Relaxed point defects in TiSnO4 (Cmmm)

Each is one defect in a periodic cell, named by the atoms that it adds and removes. Nearby atoms may have rearranged, and its site needn't be the most stable one. Unless it was free, the lattice is the bulk crystal's, which may come from another functional.

Al in place of one Ti atom (AlO52Sn13Ti12, charge +1), loosely relaxed in r2SCAN:
78
Lattice="-6.6187 6.6434 3.0713 3.3094 3.3217 9.214 3.3094 9.9651 0" pbc="T T T"
Sn 0.012 3.487 1.519
O 3.297 9.167 1.481
Sn 0.092 10.006 1.509
O 3.316 10.739 1.487
O 0.028 5.477 1.554
O -0.013 7.942 1.551
O -0.02 12.056 1.554
O 1.318 3.208 3.026
O -1.327 3.255 3.029
O -4.708 6.629 3.004
O 1.976 6.746 3.049
Ti -3.26 9.905 3.022
O -1.326 9.969 3.042
O -1.98 6.652 3.069
O -5.285 9.873 3.091
O 1.358 9.982 3.118
Ti -0.008 13.299 3.073
O -1.985 13.354 3.11
Ti -0.054 6.723 3.151
Ti 3.313 9.971 3.353
Sn -0.005 3.338 4.589
O 0.02 5.413 4.57
Sn -3.4 6.622 4.58
Sn 3.3 6.615 4.607
O -0.01 7.912 4.625
O -3.289 8.678 4.588
Sn -0.009 9.988 4.609
O -3.335 11.13 4.595
O -0.018 12.056 4.608
Sn -3.322 13.119 4.617
O 0.028 14.53 4.585
O 3.308 8.695 4.691
O 3.304 11.227 4.689
O 1.337 3.335 6.105
O -1.974 6.628 6.11
O 1.955 6.643 6.146
Ti -3.293 9.868 6.127
O -1.347 9.959 6.139
Ti 0.02 13.288 6.147
O 1.967 13.306 6.135
O -1.984 13.365 6.113
Ti -0.023 6.64 6.18
O 1.355 9.959 6.152
O -1.354 16.59 6.19
Ti 3.322 9.911 6.311
O 3.311 4.548 7.603
O -3.342 11.193 7.604
O -0.011 5.414 7.672
Sn 3.319 6.59 7.673
O 0.009 7.889 7.694
O -3.303 8.693 7.654
Sn 0.009 9.976 7.674
O 3.306 11.214 7.702
O 0 12.055 7.655
Sn 3.328 13.305 7.666
O 0.009 14.529 7.677
Sn 0.022 16.59 7.681
O 3.327 8.698 7.751
O 4.7 13.301 9.142
O 1.982 6.566 9.242
Ti -0.013 6.65 9.224
Ti -3.316 9.975 9.173
O -1.344 9.971 9.175
O 1.348 9.978 9.226
O -1.955 13.277 9.201
Ti 0.024 13.318 9.207
O 1.982 13.303 9.216
O -1.348 16.586 9.223
O 1.351 16.591 9.227
Ti 3.286 10.058 9.302
O 5.287 10.059 9.257
O 0.022 7.885 10.743
Sn -0.035 9.964 10.743
O 0.009 12.043 10.724
O -0.003 18.685 10.669
O -0.02 14.542 10.774
Sn -0.007 16.642 10.763
Al -3.313 9.952 12.029

Al in place of one Ti atom (AlO128Sn32Ti31, charge -1), relaxed in r2SCAN:
192
Lattice="0 13.2868 0 0 6.6434 -12.2853 -13.2375 6.6434 0" pbc="T T T"
O 0 7.874 -10.77
Sn 0 9.934 -10.753
Sn -6.619 9.964 -10.751
O -6.625 12.041 -10.752
Sn -9.978 13.287 -10.766
Sn -3.316 13.286 -10.751
O -6.625 14.531 -10.752
Sn -6.619 16.608 -10.751
Sn 0 16.639 -10.753
O -6.613 18.685 -10.752
O 0.001 18.698 -10.771
Sn -9.921 19.93 -10.751
Sn -3.259 19.929 -10.767
O -6.612 21.175 -10.752
O -3.306 8.723 -10.749
O -9.931 11.206 -10.749
O -3.315 11.21 -10.749
O 0.001 12.035 -10.749
O -0.001 14.538 -10.749
O -9.93 15.368 -10.749
O -3.315 15.361 -10.749
O -3.307 17.848 -10.749
O -9.922 17.855 -10.749
O -9.922 22.006 -10.749
Ti 0 6.643 -9.291
O -1.962 6.642 -9.202
O -7.963 9.963 -9.215
O -5.274 9.966 -9.215
Ti -3.306 9.963 -9.217
O -1.348 9.965 -9.215
O -11.275 13.286 -9.202
O -8.594 13.287 -9.233
Ti -6.634 13.286 -9.218
O -4.662 13.286 -9.212
O -1.968 13.286 -9.217
Ti 0 13.286 -9.211
O -11.889 16.608 -9.215
Ti -9.931 16.607 -9.216
O -7.963 16.61 -9.215
O -5.274 16.606 -9.215
Ti -3.306 16.609 -9.216
O -1.348 16.608 -9.215
O -11.269 19.93 -9.217
O -8.575 19.93 -9.212
Ti -6.603 19.93 -9.218
O -4.643 19.93 -9.233
O -11.889 23.252 -9.215
Ti -9.932 23.253 -9.217
O 0 5.393 -7.681
Sn -3.311 6.643 -7.681
O -6.612 7.887 -7.68
O 0 7.892 -7.682
O -3.316 8.72 -7.679
Sn -6.619 9.965 -7.679
Sn 0 9.965 -7.679
O -9.921 11.209 -7.679
O -3.312 11.209 -7.678
O -6.626 12.042 -7.68
O 0 12.041 -7.675
Sn -9.926 13.286 -7.681
Sn -3.307 13.286 -7.679
O -6.626 14.531 -7.68
O 0 14.531 -7.675
O -9.921 15.364 -7.679
O -3.312 15.363 -7.678
Sn -6.619 16.608 -7.679
Sn 0 16.607 -7.679
O -9.925 17.853 -7.679
O -3.317 17.852 -7.679
O -6.611 18.685 -7.68
Sn -9.93 19.93 -7.679
O -9.925 22.007 -7.678
Ti 0 6.642 -6.183
Ti -6.619 6.643 -6.143
O -4.658 6.643 -6.143
O -1.969 6.643 -6.144
O -11.888 9.964 -6.143
Ti -9.931 9.965 -6.143
O -7.963 9.965 -6.143
O -5.274 9.964 -6.143
Ti -3.306 9.964 -6.143
O -1.349 9.965 -6.143
O -11.268 13.286 -6.144
O -8.579 13.286 -6.143
Ti -6.619 13.286 -6.143
O -4.658 13.286 -6.143
O -1.969 13.286 -6.142
Ti 0 13.286 -6.104
O -11.888 16.608 -6.143
Ti -9.931 16.608 -6.143
O -7.963 16.609 -6.143
O -5.274 16.607 -6.143
Ti -3.307 16.608 -6.143
O -1.349 16.608 -6.143
O -11.268 19.93 -6.142
O -8.579 19.93 -6.143
Sn 0 3.322 -4.607
O -3.312 4.566 -4.608
O 0 5.398 -4.611
Sn -3.307 6.643 -4.607
O -6.626 7.887 -4.606
O 0 7.888 -4.61
O -9.92 8.721 -4.607
O -3.312 8.719 -4.608
Sn -6.619 9.965 -4.607
Sn 0 9.964 -4.608
O -9.925 11.21 -4.608
O -3.317 11.209 -4.607
O -6.611 12.042 -4.606
O 0 12.037 -4.605
Sn -9.93 13.287 -4.607
Sn -3.311 13.286 -4.605
O -6.612 14.53 -4.606
O 0 14.536 -4.604
O -9.925 15.363 -4.608
O -3.316 15.364 -4.607
Sn -6.619 16.608 -4.607
O -9.921 17.852 -4.607
O -6.625 18.686 -4.606
Sn -9.926 19.93 -4.605
Ti -3.306 3.32 -3.069
O -1.348 3.321 -3.071
O -8.594 6.643 -3.053
Ti -6.634 6.643 -3.068
O -4.662 6.643 -3.074
O -1.968 6.643 -3.069
Ti 0 6.644 -3.076
O -11.889 9.964 -3.071
Ti -9.931 9.964 -3.07
O -7.963 9.967 -3.071
O -5.274 9.962 -3.071
Ti -3.306 9.965 -3.07
O -1.348 9.965 -3.071
O -11.269 13.287 -3.069
O -8.575 13.286 -3.074
Ti -6.603 13.286 -3.068
O -4.643 13.286 -3.053
O -1.962 13.286 -3.084
O -11.889 16.609 -3.071
Ti -9.932 16.61 -3.069
O -7.963 16.606 -3.071
O -5.274 16.61 -3.071
O -11.275 19.93 -3.084
Ti 0 13.288 -2.997
O 0 1.231 -1.517
Sn 0 3.29 -1.533
O -3.315 4.567 -1.537
O -6.625 5.398 -1.534
O 0.001 5.391 -1.537
Sn -9.978 6.644 -1.52
Sn -3.316 6.642 -1.535
O -6.625 7.888 -1.534
O -0.001 7.895 -1.537
O -9.93 8.724 -1.537
O -3.315 8.718 -1.537
Sn -6.619 9.965 -1.535
Sn 0 9.996 -1.533
O -9.922 11.211 -1.537
O -3.307 11.205 -1.537
O -6.613 12.041 -1.534
O 0 12.056 -1.515
Sn -9.921 13.287 -1.535
Sn -3.259 13.285 -1.519
O -6.612 14.531 -1.534
O -9.922 15.362 -1.537
O -3.306 15.366 -1.537
Sn -6.619 16.608 -1.535
O -9.931 17.85 -1.537
O -5.273 3.321 0
Ti -3.304 3.32 0
O -1.35 3.331 0
O -11.325 6.643 0
O -8.602 6.643 -0.001
Ti -6.639 6.643 0
O -4.666 6.643 0
O -1.969 6.642 0
Ti 0 6.643 -0.001
O -11.886 9.974 0
Ti -9.933 9.965 0
O -7.964 9.965 0
O -5.273 9.964 0
Ti -3.304 9.964 0
O -1.351 9.954 0
O -11.268 13.287 0
O -8.572 13.286 0
Ti -6.598 13.286 0
O -4.635 13.286 0
O -1.912 13.287 0
Al 0 13.284 -0.002
O -11.886 16.598 0
Ti -9.934 16.609 0
O -7.964 16.608 0
